Relaxed structures from a DFT study of Y on W's site in free-standing monolayer 2H-WS2

They can include metastable forms and reference structures, such as a clean host or a free molecule. Learned potentials proposed many of the starting structures, and made any amorphous part.

A slab (S72W35Y, charge +2, net moment 1 μB), relaxed in r2SCAN+rVV10:
108
Lattice="19.0199 0 0 -9.5099 16.4717 0 0 0 19" pbc="T T F"
S 6.35 1.837 7.935
S 9.512 1.832 7.929
S 12.672 1.836 7.935
S 0.002 2.079 7.916
S 4.768 4.574 7.936
S 7.929 4.576 7.935
S 11.094 4.576 7.935
S 14.255 4.574 7.936
S -1.609 4.689 7.918
S 1.612 4.69 7.917
S -3.178 7.347 7.93
S 3.182 7.346 7.931
S 6.348 7.317 7.93
S 9.512 7.312 7.934
S 12.674 7.317 7.929
S 0.002 7.363 7.93
S -4.736 10.044 7.929
S 4.74 10.044 7.929
S -1.578 10.07 7.926
S 1.582 10.07 7.927
S 7.926 10.051 7.934
S 11.096 10.051 7.935
S -6.266 12.738 7.925
S 6.27 12.738 7.927
S -3.132 12.788 7.929
S 0.002 12.8 7.926
S 3.135 12.788 7.929
S -7.709 15.438 7.912
S 7.714 15.439 7.913
S -4.645 15.518 7.919
S -1.558 15.55 7.931
S 1.562 15.55 7.931
S 4.65 15.519 7.922
S 3.143 1.817 7.967
S 15.878 1.82 7.966
S 9.512 12.815 7.958
W 6.385 0.001 9.5
W 9.512 0.004 9.5
W 12.638 0.002 9.5
W 4.753 2.738 9.5
W 7.935 2.744 9.5
W 11.088 2.745 9.5
W 14.269 2.739 9.5
W -1.596 2.912 9.5
W 1.597 2.915 9.5
W 0.002 5.55 9.499
W 3.198 5.528 9.5
W 6.345 5.495 9.5
W 9.511 5.487 9.5
W 12.678 5.495 9.5
W 15.825 5.528 9.5
W 4.764 8.231 9.5
W 7.927 8.226 9.5
W 11.096 8.226 9.5
W 14.259 8.231 9.499
W -1.587 8.259 9.499
W 1.591 8.259 9.5
W -6.315 10.938 9.5
W 6.319 10.938 9.5
W -3.153 10.966 9.499
W 0.002 10.978 9.5
W 3.157 10.966 9.5
W 9.511 10.97 9.5
W -7.818 13.639 9.5
W 7.823 13.641 9.501
W -4.701 13.693 9.499
W -1.562 13.715 9.5
W 1.565 13.715 9.5
W 4.704 13.693 9.501
W -6.193 16.394 9.5
W 6.2 16.397 9.501
Y -9.507 16.465 9.499
S 3.143 1.817 11.032
S 15.878 1.82 11.034
S 9.513 12.815 11.042
S 6.35 1.837 11.065
S 9.511 1.832 11.071
S 12.672 1.836 11.066
S 0.002 2.079 11.083
S 4.768 4.574 11.064
S 7.929 4.576 11.064
S 11.094 4.576 11.064
S 14.255 4.574 11.064
S -1.609 4.689 11.081
S 1.612 4.691 11.082
S -3.178 7.347 11.068
S 3.181 7.346 11.069
S 6.348 7.317 11.07
S 9.512 7.312 11.066
S 12.675 7.317 11.07
S 0.002 7.363 11.069
S -4.736 10.044 11.07
S 4.74 10.044 11.071
S -1.578 10.069 11.072
S 1.581 10.07 11.073
S 7.927 10.051 11.066
S 11.096 10.051 11.065
S -6.266 12.738 11.074
S 6.27 12.738 11.074
S -3.132 12.788 11.07
S 0.002 12.8 11.073
S 3.135 12.788 11.071
S -7.708 15.438 11.087
S 7.714 15.44 11.088
S -4.645 15.517 11.08
S -1.558 15.549 11.068
S 1.561 15.55 11.069
S 4.65 15.519 11.079

A slab (S72W35Y, net moment 1 μB), relaxed in r2SCAN+rVV10:
108
Lattice="19.0199 0 0 -9.5099 16.4717 0 0 0 19" pbc="T T F"
S 6.349 1.835 7.934
S 9.513 1.834 7.93
S 12.672 1.834 7.933
S 0.003 2.057 7.907
S 4.764 4.578 7.933
S 7.93 4.576 7.933
S 11.093 4.577 7.932
S 14.258 4.58 7.934
S -1.606 4.662 7.931
S 1.608 4.668 7.925
S -3.174 7.343 7.926
S 3.178 7.342 7.928
S 6.345 7.317 7.932
S 9.512 7.317 7.933
S 12.678 7.316 7.931
S 0.003 7.356 7.926
S -4.734 10.045 7.927
S 4.74 10.048 7.928
S -1.575 10.066 7.926
S 1.581 10.068 7.926
S 7.927 10.056 7.933
S 11.095 10.056 7.935
S -6.261 12.74 7.922
S 6.272 12.745 7.926
S -3.132 12.789 7.927
S 0.005 12.802 7.926
S 3.14 12.791 7.926
S -7.71 15.433 7.902
S 7.731 15.441 7.908
S -4.653 15.524 7.921
S -1.556 15.548 7.927
S 1.564 15.549 7.926
S 4.669 15.532 7.931
S 3.161 1.815 7.963
S 15.855 1.827 7.956
S 9.518 12.826 7.963
W 9.514 0 9.496
W 4.759 2.747 9.497
W 7.932 2.746 9.496
W 11.092 2.748 9.496
W 14.261 2.747 9.497
W -1.602 2.858 9.499
W 1.592 2.873 9.499
W -3.19 5.532 9.497
W 0.003 5.549 9.497
W 3.193 5.528 9.497
W 6.346 5.491 9.496
W 9.511 5.49 9.496
W 12.676 5.491 9.496
W -4.754 8.232 9.496
W 4.758 8.234 9.496
W 7.927 8.23 9.496
W 11.098 8.229 9.496
W -1.584 8.251 9.496
W 1.589 8.253 9.496
W -6.311 10.94 9.496
W 6.319 10.942 9.497
W -3.151 10.966 9.495
W 0.003 10.979 9.495
W 3.157 10.969 9.496
W 9.51 10.976 9.497
W -7.806 13.638 9.498
W -4.699 13.694 9.496
W -1.563 13.717 9.495
W 1.572 13.718 9.496
W 4.706 13.694 9.497
W 7.818 13.657 9.499
W -6.204 16.412 9.498
W 6.235 16.43 9.499
Y -9.492 16.462 9.504
W -3.12 16.467 9.496
W 3.124 16.469 9.497
S 3.162 1.816 11.034
S 15.853 1.829 11.041
S 9.519 12.824 11.034
S 6.35 1.834 11.059
S 9.513 1.833 11.061
S 12.671 1.834 11.06
S 0.003 2.06 11.094
S 4.765 4.579 11.061
S 7.93 4.575 11.059
S 11.093 4.577 11.06
S 14.257 4.581 11.06
S -1.607 4.665 11.065
S 1.608 4.67 11.071
S -3.174 7.344 11.066
S 3.178 7.343 11.065
S 6.345 7.317 11.061
S 9.512 7.316 11.06
S 12.678 7.317 11.061
S 0.002 7.358 11.067
S -4.733 10.045 11.065
S 4.74 10.048 11.065
S -1.575 10.067 11.065
S 1.581 10.068 11.066
S 7.927 10.055 11.061
S 11.096 10.055 11.059
S -6.259 12.739 11.072
S 6.27 12.744 11.07
S -3.131 12.789 11.065
S 0.004 12.802 11.065
S 3.139 12.791 11.067
S -7.706 15.43 11.098
S 7.728 15.439 11.094
S -4.651 15.523 11.073
S -1.555 15.548 11.064
S 1.563 15.548 11.065
S 4.667 15.531 11.065

A slab (S72W35Y, net moment 3 μB), relaxed in r2SCAN+rVV10:
108
Lattice="19.0199 0 0 -9.5099 16.4717 0 0 0 19" pbc="T T F"
S 6.349 1.835 7.936
S 9.512 1.834 7.933
S 12.674 1.835 7.936
S 0.002 2.056 7.887
S 4.764 4.58 7.935
S 7.93 4.577 7.936
S 11.094 4.577 7.936
S 14.259 4.58 7.936
S -1.603 4.664 7.923
S 1.606 4.664 7.923
S -3.175 7.343 7.931
S 3.178 7.343 7.931
S 6.345 7.32 7.933
S 9.511 7.318 7.936
S 12.678 7.319 7.933
S 0.002 7.356 7.93
S -4.738 10.05 7.931
S -1.577 10.07 7.929
S 1.581 10.07 7.929
S 4.741 10.051 7.932
S 7.927 10.058 7.937
S 11.096 10.058 7.936
S -6.272 12.751 7.924
S -3.138 12.794 7.93
S 0.002 12.805 7.929
S 3.142 12.795 7.931
S 6.275 12.751 7.925
S -7.728 15.444 7.888
S 7.731 15.444 7.889
S -4.667 15.53 7.923
S 4.671 15.53 7.925
S -1.561 15.551 7.931
S 1.565 15.551 7.932
S 3.16 1.824 7.963
S 15.863 1.823 7.963
S 9.511 12.826 7.964
Y 0.002 0 9.499
W 9.512 0.003 9.499
W 4.761 2.749 9.499
W 7.932 2.747 9.499
W 11.092 2.748 9.499
W 14.262 2.749 9.5
W -1.596 2.876 9.5
W 1.599 2.875 9.499
W -3.186 5.527 9.499
W 0.002 5.544 9.499
W 3.189 5.527 9.498
W 6.346 5.494 9.499
W 9.512 5.491 9.499
W 12.678 5.494 9.499
W -4.755 8.235 9.498
W 4.758 8.235 9.499
W 7.926 8.231 9.499
W 11.097 8.231 9.499
W -1.585 8.254 9.498
W 1.589 8.254 9.498
W -6.316 10.949 9.499
W 6.319 10.948 9.5
W -3.154 10.971 9.498
W 0.002 10.982 9.498
W 3.157 10.971 9.499
W 9.511 10.976 9.5
W -7.817 13.651 9.5
W -4.708 13.701 9.499
W -1.567 13.72 9.498
W 1.57 13.72 9.499
W 4.711 13.701 9.5
W 7.82 13.651 9.502
W -6.219 16.418 9.5
W 6.223 16.418 9.501
W -3.128 16.469 9.499
W 3.132 16.47 9.5
S 3.16 1.824 11.036
S 15.864 1.824 11.036
S 9.511 12.825 11.038
S 6.349 1.835 11.062
S 9.511 1.834 11.064
S 12.674 1.836 11.063
S 0.002 2.056 11.111
S 4.764 4.58 11.062
S 7.929 4.577 11.062
S 11.094 4.578 11.062
S 14.259 4.581 11.062
S -1.603 4.665 11.075
S 1.606 4.664 11.074
S -3.174 7.344 11.066
S 3.177 7.343 11.066
S 6.345 7.319 11.064
S 9.512 7.318 11.062
S 12.678 7.319 11.064
S 0.002 7.357 11.067
S -4.737 10.05 11.066
S -1.577 10.07 11.067
S 1.58 10.07 11.068
S 4.74 10.05 11.067
S 7.927 10.057 11.063
S 11.097 10.057 11.063
S -6.271 12.751 11.075
S -3.138 12.794 11.067
S 0.001 12.805 11.068
S 3.141 12.794 11.068
S 6.274 12.75 11.076
S -7.727 15.444 11.111
S 7.732 15.445 11.113
S -4.666 15.529 11.075
S 4.67 15.53 11.076
S -1.561 15.551 11.066
S 1.564 15.551 11.067

A slab (S72W35Y, charge +1, net moment 2 μB), relaxed in r2SCAN+rVV10:
108
Lattice="19.0199 0 0 -9.5099 16.4717 0 0 0 19" pbc="T T F"
S 6.351 1.838 7.936
S 9.512 1.836 7.932
S 12.674 1.838 7.936
S 0.002 2.074 7.913
S 4.768 4.58 7.936
S 7.931 4.578 7.935
S 11.094 4.578 7.935
S 14.257 4.58 7.936
S -1.607 4.681 7.925
S 1.611 4.68 7.925
S -3.176 7.347 7.93
S 3.18 7.347 7.93
S 6.347 7.319 7.932
S 9.512 7.317 7.935
S 12.678 7.319 7.932
S 0.003 7.363 7.93
S -4.735 10.047 7.93
S 4.739 10.047 7.93
S -1.576 10.071 7.928
S 1.581 10.071 7.928
S 7.929 10.055 7.935
S 11.096 10.055 7.936
S -6.259 12.739 7.925
S 6.265 12.739 7.925
S -3.132 12.791 7.929
S 0.002 12.804 7.928
S 3.136 12.791 7.929
S -7.711 15.436 7.912
S 7.717 15.436 7.913
S -4.651 15.526 7.925
S 4.655 15.526 7.925
S -1.557 15.552 7.93
S 1.561 15.552 7.93
S 3.159 1.823 7.964
S 15.867 1.823 7.964
S 9.513 12.828 7.963
Y 0.004 0 9.5
W 6.39 0.001 9.5
W 9.512 0.005 9.5
W 12.635 0.001 9.499
W 4.76 2.748 9.5
W 7.934 2.749 9.5
W 11.091 2.749 9.5
W 14.265 2.747 9.5
W -1.595 2.892 9.5
W 1.601 2.89 9.5
W -3.192 5.532 9.5
W 3.196 5.532 9.5
W 6.348 5.495 9.5
W 9.512 5.491 9.5
W 12.677 5.495 9.5
W 0.002 5.554 9.5
W 4.761 8.234 9.5
W 7.927 8.23 9.5
W 11.098 8.23 9.5
W 14.263 8.235 9.5
W -1.585 8.257 9.5
W 1.59 8.257 9.5
W -6.314 10.941 9.5
W 6.319 10.941 9.499
W -3.151 10.969 9.5
W 0.002 10.982 9.5
W 3.156 10.969 9.5
W 9.512 10.979 9.5
W -7.804 13.643 9.5
W 7.809 13.644 9.5
W -4.699 13.696 9.5
W -1.563 13.719 9.5
W 1.568 13.719 9.499
W 4.704 13.696 9.499
W -6.205 16.412 9.5
W 6.21 16.41 9.5
S 3.159 1.823 11.036
S 15.867 1.823 11.035
S 9.513 12.828 11.036
S 6.352 1.838 11.064
S 9.513 1.836 11.067
S 12.674 1.838 11.064
S 0.002 2.074 11.087
S 4.768 4.581 11.064
S 7.931 4.578 11.064
S 11.094 4.578 11.064
S 14.257 4.58 11.064
S -1.607 4.681 11.075
S 1.611 4.68 11.075
S -3.176 7.347 11.069
S 3.181 7.347 11.069
S 6.347 7.319 11.067
S 9.512 7.317 11.064
S 12.678 7.319 11.067
S 0.002 7.363 11.07
S -4.735 10.047 11.069
S 4.739 10.047 11.069
S -1.576 10.071 11.071
S 1.581 10.071 11.071
S 7.929 10.055 11.064
S 11.096 10.055 11.063
S -6.259 12.739 11.074
S 6.264 12.739 11.074
S -3.132 12.791 11.07
S 0.002 12.804 11.071
S 3.136 12.791 11.07
S -7.711 15.435 11.088
S 7.716 15.436 11.087
S -4.65 15.526 11.075
S 4.654 15.526 11.075
S -1.557 15.552 11.069
S 1.561 15.552 11.069

A slab (S72W35Y, charge +1), relaxed in r2SCAN+rVV10:
108
Lattice="19.0199 0 0 -9.5099 16.4717 0 0 0 19" pbc="T T F"
S 6.34 1.836 7.927
S 9.511 1.833 7.919
S 12.668 1.834 7.923
S 0.005 2.078 7.917
S 4.761 4.571 7.927
S 7.924 4.574 7.923
S 11.09 4.578 7.921
S 14.255 4.578 7.928
S -1.613 4.673 7.924
S 1.604 4.693 7.909
S -3.179 7.348 7.916
S 3.178 7.346 7.919
S 6.344 7.319 7.919
S 9.511 7.314 7.92
S 12.673 7.316 7.919
S -0.001 7.362 7.917
S -4.736 10.044 7.915
S -1.579 10.069 7.913
S 1.581 10.073 7.912
S 4.741 10.051 7.915
S 7.922 10.053 7.922
S 11.093 10.055 7.927
S -6.27 12.738 7.923
S -3.133 12.788 7.917
S 0.005 12.803 7.912
S 3.141 12.794 7.913
S 6.283 12.752 7.927
S -7.707 15.437 7.915
S -4.643 15.512 7.909
S -1.559 15.55 7.919
S 4.674 15.535 7.928
S 7.742 15.452 7.918
S 1.566 15.551 7.916
S 3.127 1.804 7.976
S 15.858 1.84 7.953
S 9.523 12.811 7.951
Y 0.021 0.009 9.512
W 6.384 -0.001 9.49
W 9.513 0.001 9.485
W 12.634 0.001 9.489
W 4.745 2.738 9.494
W 7.929 2.743 9.487
W 11.089 2.749 9.487
W 14.255 2.743 9.493
W -1.619 2.876 9.499
W 1.58 2.929 9.5
W -3.195 5.539 9.49
W 3.192 5.528 9.49
W 6.341 5.494 9.487
W 9.507 5.488 9.485
W 12.672 5.494 9.487
W 0 5.556 9.492
W 4.758 8.237 9.485
W 7.927 8.228 9.486
W 11.094 8.227 9.486
W 14.26 8.233 9.486
W -1.589 8.256 9.485
W 1.588 8.262 9.485
W -6.309 10.935 9.49
W 6.319 10.94 9.488
W -3.153 10.966 9.485
W 0.001 10.981 9.483
W 3.158 10.973 9.484
W 9.504 10.972 9.491
W -7.831 13.631 9.498
W -4.698 13.692 9.492
W -1.56 13.714 9.485
W 1.572 13.718 9.485
W 4.702 13.695 9.49
W 7.846 13.665 9.497
W -6.183 16.375 9.5
W 6.245 16.431 9.497
S 3.132 1.807 11.022
S 15.853 1.842 11.041
S 7.925 4.575 11.049
S 9.522 12.806 11.041
S 6.345 1.837 11.053
S 9.511 1.832 11.053
S 12.663 1.833 11.056
S 0.006 2.088 11.089
S 4.764 4.575 11.053
S 11.089 4.579 11.051
S 14.252 4.581 11.052
S -1.615 4.681 11.064
S 1.606 4.703 11.079
S 6.343 7.32 11.052
S 9.51 7.313 11.051
S 12.673 7.316 11.054
S -3.179 7.352 11.059
S 0 7.369 11.057
S 3.178 7.351 11.054
S -4.732 10.042 11.059
S 4.738 10.05 11.056
S 7.92 10.049 11.054
S -1.577 10.07 11.055
S 1.58 10.075 11.055
S 11.094 10.051 11.051
S -6.264 12.733 11.063
S 6.277 12.746 11.055
S -3.128 12.785 11.057
S 0.006 12.801 11.056
S 3.136 12.791 11.059
S -7.697 15.432 11.091
S 7.731 15.445 11.084
S -4.634 15.509 11.078
S -1.555 15.547 11.054
S 1.563 15.549 11.056
S 4.666 15.532 11.056

A slab (S72W35Y, charge +1, net moment 2 μB), relaxed in HSE06:
108
Lattice="18.9535 0 0 -9.4768 16.4142 0 0 0 19" pbc="T T F"
S 6.328 1.831 7.94
S 9.477 1.829 7.937
S 12.627 1.831 7.939
S -0.001 2.075 7.918
S 4.75 4.564 7.94
S 7.902 4.561 7.94
S 11.053 4.561 7.94
S 14.205 4.563 7.94
S -1.603 4.668 7.927
S 1.604 4.666 7.928
S -3.167 7.321 7.935
S 0.001 7.338 7.934
S 3.168 7.32 7.935
S 6.323 7.292 7.937
S 9.477 7.29 7.94
S 12.631 7.292 7.937
S -4.72 10.01 7.935
S -1.572 10.034 7.933
S 1.574 10.034 7.933
S 4.721 10.01 7.935
S 7.9 10.018 7.94
S 11.055 10.018 7.94
S -6.237 12.692 7.928
S -3.121 12.745 7.934
S 3.123 12.745 7.934
S 6.238 12.692 7.927
S 0.001 12.758 7.933
S -7.678 15.376 7.917
S 7.68 15.377 7.918
S -4.633 15.469 7.928
S -1.552 15.496 7.935
S 1.554 15.496 7.935
S 4.633 15.469 7.927
S 3.146 1.814 7.97
S 15.812 1.814 7.971
S 9.479 12.782 7.97
W 6.366 -0.001 9.5
W 9.477 0.004 9.499
W 12.589 0 9.499
W 4.744 2.738 9.5
W 7.904 2.738 9.499
W 11.051 2.738 9.499
W 14.212 2.738 9.499
W -1.59 2.89 9.5
W 1.594 2.886 9.5
W -3.182 5.512 9.499
W 0.001 5.535 9.5
W 3.183 5.512 9.5
W 6.324 5.474 9.5
W 9.477 5.471 9.499
W 12.631 5.474 9.499
W -1.582 8.227 9.499
W 1.583 8.227 9.499
W 4.743 8.204 9.499
W 7.898 8.2 9.5
W 11.057 8.199 9.499
W 14.212 8.204 9.499
W -6.293 10.902 9.5
W -3.142 10.929 9.499
W 0.001 10.942 9.499
W 3.143 10.929 9.499
W 6.295 10.902 9.499
W 9.477 10.936 9.5
W -7.772 13.589 9.5
W -4.683 13.646 9.5
W 4.684 13.646 9.499
W 7.774 13.591 9.5
W -1.559 13.67 9.499
W 1.561 13.67 9.499
W 6.18 16.346 9.499
Y -9.472 16.412 9.5
W -6.178 16.35 9.5
S 3.146 1.815 11.03
S 15.812 1.814 11.028
S 9.478 12.782 11.029
S 6.328 1.831 11.059
S 9.478 1.829 11.062
S 12.627 1.831 11.059
S -0.001 2.075 11.081
S 4.75 4.564 11.059
S 7.902 4.561 11.059
S 11.053 4.561 11.059
S 14.205 4.563 11.059
S -1.603 4.668 11.072
S 1.604 4.666 11.072
S -3.167 7.321 11.064
S 0.001 7.338 11.065
S 3.168 7.32 11.064
S 6.323 7.292 11.062
S 9.477 7.29 11.059
S 12.631 7.292 11.062
S -4.72 10.01 11.064
S -1.572 10.034 11.066
S 1.574 10.034 11.066
S 4.721 10.01 11.064
S 7.899 10.018 11.059
S 11.055 10.018 11.059
S -6.236 12.692 11.072
S -3.121 12.745 11.065
S 3.123 12.745 11.065
S 6.238 12.692 11.071
S 0.001 12.758 11.066
S -7.679 15.376 11.083
S 7.68 15.377 11.081
S -4.633 15.469 11.072
S -1.552 15.496 11.064
S 1.554 15.496 11.064
S 4.633 15.469 11.072

A slab (S72W35Y, charge +1), relaxed in HSE06:
108
Lattice="18.9535 0 0 -9.4768 16.4142 0 0 0 19" pbc="T T F"
S 0.005 2.096 7.908
S -1.61 4.669 7.94
S 1.6 4.695 7.923
S -6.24 12.685 7.942
S -7.66 15.37 7.908
S 7.695 15.386 7.915
S -4.611 15.451 7.924
S 3.118 1.8 7.985
S 6.324 1.83 7.954
S 9.477 1.826 7.957
S 12.616 1.827 7.952
S 15.792 1.839 7.961
S 4.748 4.561 7.954
S 7.898 4.559 7.96
S 11.049 4.563 7.959
S 14.199 4.567 7.957
S -3.169 7.327 7.952
S -0.002 7.347 7.953
S 3.167 7.328 7.957
S 6.32 7.294 7.958
S 9.476 7.287 7.959
S 12.628 7.291 7.956
S -4.716 10.007 7.952
S -1.571 10.036 7.958
S 1.574 10.041 7.959
S 4.72 10.016 7.956
S 7.889 10.011 7.954
S 11.055 10.012 7.958
S -3.115 12.739 7.953
S 3.125 12.747 7.953
S 6.252 12.699 7.952
S 0.006 12.757 7.958
S 9.488 12.753 7.961
S -1.547 15.492 7.957
S 1.557 15.493 7.956
S 4.646 15.478 7.951
Y 0.022 0.012 9.473
W 9.481 0.001 9.521
W 12.589 0.003 9.516
W 4.731 2.731 9.507
W 7.9 2.734 9.517
W 11.05 2.74 9.519
W 14.202 2.734 9.509
W -1.621 2.869 9.497
W 1.572 2.931 9.497
W -3.183 5.52 9.513
W 0 5.538 9.51
W 3.179 5.51 9.513
W 6.318 5.474 9.518
W 9.473 5.469 9.52
W 12.626 5.475 9.518
W -1.585 8.228 9.521
W 1.581 8.233 9.522
W 4.742 8.209 9.522
W 7.898 8.198 9.52
W 11.054 8.196 9.519
W 14.21 8.204 9.52
W -6.288 10.897 9.514
W -3.144 10.927 9.522
W 0.001 10.943 9.526
W 3.146 10.936 9.525
W 6.296 10.9 9.517
W 9.468 10.93 9.511
W -7.807 13.575 9.499
W -4.681 13.644 9.511
W 4.686 13.648 9.515
W 7.818 13.619 9.501
W -1.556 13.667 9.522
W 1.567 13.671 9.524
W -6.154 16.309 9.497
W -3.115 16.412 9.513
W 6.226 16.372 9.501
S 3.11 1.795 11.013
S 15.803 1.835 11.042
S 9.49 12.765 11.044
S 6.315 1.83 11.071
S 9.476 1.828 11.081
S 12.624 1.828 11.077
S 0.006 2.076 11.071
S 4.743 4.553 11.071
S 7.895 4.558 11.077
S 11.051 4.562 11.08
S 14.204 4.561 11.07
S -1.607 4.655 11.073
S 1.597 4.679 11.09
S -3.169 7.32 11.086
S -0.002 7.336 11.084
S 3.167 7.319 11.082
S 6.321 7.291 11.082
S 9.476 7.288 11.081
S 12.628 7.29 11.082
S -4.722 10.009 11.086
S -1.575 10.033 11.09
S 1.576 10.038 11.092
S 4.726 10.017 11.087
S 7.894 10.017 11.078
S 11.053 10.019 11.071
S -6.251 12.696 11.074
S -3.125 12.744 11.084
S 6.264 12.709 11.071
S 0.004 12.76 11.092
S 3.133 12.751 11.091
S -7.676 15.381 11.072
S 7.714 15.397 11.07
S -4.626 15.456 11.09
S -1.554 15.497 11.082
S 1.561 15.498 11.087
S 4.66 15.484 11.071

A slab (S72W35Y, net moment 1 μB), relaxed in HSE06:
108
Lattice="18.9535 0 0 -9.4768 16.4142 0 0 0 19" pbc="T T F"
S 6.325 1.829 7.941
S 9.477 1.828 7.938
S 12.625 1.829 7.939
S 0 2.056 7.908
S -1.602 4.649 7.935
S 4.746 4.564 7.94
S 7.9 4.561 7.94
S 11.052 4.562 7.939
S 14.206 4.566 7.94
S 1.6 4.653 7.93
S -3.165 7.319 7.934
S 0 7.332 7.933
S 3.165 7.318 7.935
S 6.321 7.293 7.939
S 9.476 7.292 7.94
S 12.632 7.293 7.938
S -4.719 10.011 7.934
S -1.572 10.033 7.933
S 1.574 10.034 7.933
S 4.721 10.014 7.935
S 7.897 10.022 7.939
S 11.055 10.021 7.941
S -6.24 12.697 7.928
S -3.123 12.746 7.934
S 3.127 12.748 7.933
S 6.247 12.702 7.93
S 0.002 12.759 7.933
S -7.681 15.377 7.904
S 7.697 15.386 7.908
S -4.639 15.47 7.928
S -1.553 15.495 7.934
S 1.556 15.496 7.933
S 4.649 15.477 7.934
S 3.149 1.811 7.97
S 15.798 1.822 7.963
S 9.483 12.781 7.97
W 9.478 0.002 9.498
W 4.742 2.74 9.499
W 7.902 2.739 9.499
W 11.051 2.74 9.498
W 14.208 2.74 9.498
W -1.599 2.854 9.499
W 1.585 2.867 9.5
W -3.181 5.513 9.499
W 0.001 5.531 9.499
W 3.179 5.51 9.499
W 6.322 5.473 9.499
W 9.476 5.472 9.499
W 12.629 5.474 9.498
W -1.581 8.224 9.499
W 1.581 8.225 9.499
W 4.739 8.207 9.499
W 7.897 8.203 9.499
W 11.056 8.201 9.499
W 14.214 8.205 9.499
W -6.291 10.904 9.499
W -3.142 10.93 9.498
W 0.001 10.942 9.498
W 3.144 10.933 9.498
W 6.294 10.906 9.499
W 9.474 10.937 9.499
W -7.78 13.59 9.5
W -4.685 13.647 9.499
W 4.687 13.648 9.498
W 7.786 13.608 9.499
W -1.56 13.67 9.498
W 1.564 13.671 9.498
Y -9.462 16.405 9.5
W -6.182 16.356 9.5
W -3.112 16.41 9.499
W 3.112 16.412 9.498
W 6.206 16.371 9.499
S 3.15 1.811 11.029
S 15.797 1.822 11.035
S 9.483 12.781 11.029
S 6.326 1.829 11.057
S 9.477 1.828 11.059
S 12.625 1.829 11.057
S -0.001 2.056 11.091
S -1.602 4.65 11.063
S 4.746 4.565 11.059
S 7.9 4.561 11.058
S 11.052 4.562 11.058
S 14.205 4.566 11.057
S 1.6 4.654 11.068
S -3.165 7.319 11.063
S 0 7.333 11.064
S 3.165 7.319 11.062
S 6.321 7.293 11.059
S 9.476 7.292 11.058
S 12.632 7.293 11.059
S -4.719 10.011 11.063
S -1.572 10.033 11.063
S 1.574 10.034 11.064
S 4.721 10.014 11.062
S 7.896 10.022 11.058
S 11.055 10.021 11.057
S -6.24 12.697 11.071
S -3.123 12.746 11.063
S 3.126 12.748 11.064
S 6.246 12.702 11.068
S 0.002 12.759 11.063
S -7.68 15.377 11.096
S 7.696 15.386 11.091
S -4.638 15.47 11.071
S -1.552 15.495 11.063
S 1.556 15.495 11.063
S 4.649 15.477 11.063

A slab (S72W35Y, net moment 3 μB), relaxed in HSE06:
108
Lattice="18.9535 0 0 -9.4768 16.4142 0 0 0 19" pbc="T T F"
S 6.325 1.828 7.941
S 9.477 1.827 7.939
S 12.628 1.828 7.941
S 0 2.053 7.893
S -1.598 4.649 7.928
S 1.598 4.649 7.928
S 4.746 4.564 7.941
S 7.9 4.561 7.941
S 11.053 4.561 7.941
S 14.207 4.564 7.941
S -3.165 7.317 7.936
S 0 7.331 7.935
S 3.165 7.317 7.937
S 6.321 7.293 7.939
S 9.477 7.292 7.941
S 12.632 7.293 7.939
S -4.722 10.015 7.936
S -1.573 10.034 7.934
S 1.574 10.034 7.935
S 4.722 10.015 7.937
S 7.898 10.022 7.941
S 11.056 10.022 7.941
S -6.249 12.705 7.928
S -3.128 12.749 7.935
S 3.128 12.749 7.935
S 6.25 12.705 7.928
S 0 12.76 7.935
S -7.698 15.387 7.893
S 7.699 15.388 7.893
S -4.651 15.474 7.928
S -1.557 15.496 7.936
S 1.557 15.496 7.936
S 4.651 15.474 7.928
S 3.147 1.817 7.971
S 15.806 1.817 7.97
S 9.477 12.78 7.97
Y 0.001 0 9.5
W 9.477 0.002 9.499
W 4.745 2.739 9.5
W 7.902 2.738 9.5
W 11.052 2.738 9.499
W 14.209 2.739 9.499
W -1.592 2.87 9.5
W 1.592 2.869 9.5
W -3.176 5.508 9.499
W 0 5.525 9.5
W 3.176 5.508 9.5
W 6.322 5.474 9.5
W 9.477 5.471 9.5
W 12.631 5.474 9.499
W -1.581 8.225 9.499
W 1.581 8.225 9.5
W 4.74 8.206 9.5
W 7.897 8.202 9.5
W 11.057 8.202 9.5
W 14.213 8.206 9.499
W -6.295 10.91 9.5
W -3.144 10.932 9.499
W 0 10.943 9.499
W 3.145 10.932 9.5
W 6.295 10.91 9.5
W 9.477 10.935 9.5
W -7.788 13.6 9.5
W 7.788 13.6 9.5
W -4.691 13.651 9.5
W -1.563 13.671 9.499
W 1.563 13.671 9.499
W 4.692 13.651 9.5
W -6.195 16.358 9.501
W -3.119 16.411 9.5
W 3.119 16.411 9.499
W 6.196 16.358 9.499
S 3.147 1.817 11.03
S 15.806 1.817 11.029
S 9.477 12.78 11.03
S 6.326 1.828 11.059
S 9.477 1.827 11.06
S 12.628 1.828 11.058
S 0 2.053 11.107
S -1.598 4.65 11.072
S 1.598 4.649 11.072
S 4.746 4.564 11.059
S 7.9 4.561 11.058
S 11.053 4.561 11.058
S 14.207 4.564 11.058
S -3.165 7.317 11.063
S 0 7.331 11.064
S 3.165 7.317 11.063
S 6.321 7.293 11.06
S 9.477 7.292 11.058
S 12.632 7.293 11.06
S -4.722 10.014 11.063
S -1.573 10.034 11.064
S 1.574 10.034 11.064
S 4.722 10.015 11.063
S 7.897 10.022 11.059
S 11.056 10.022 11.059
S -6.249 12.705 11.072
S -3.128 12.748 11.064
S 3.128 12.749 11.064
S 6.249 12.705 11.072
S 0 12.759 11.064
S -7.698 15.387 11.107
S 7.699 15.388 11.107
S -4.65 15.473 11.072
S -1.557 15.496 11.063
S 1.557 15.496 11.062
S 4.651 15.474 11.071
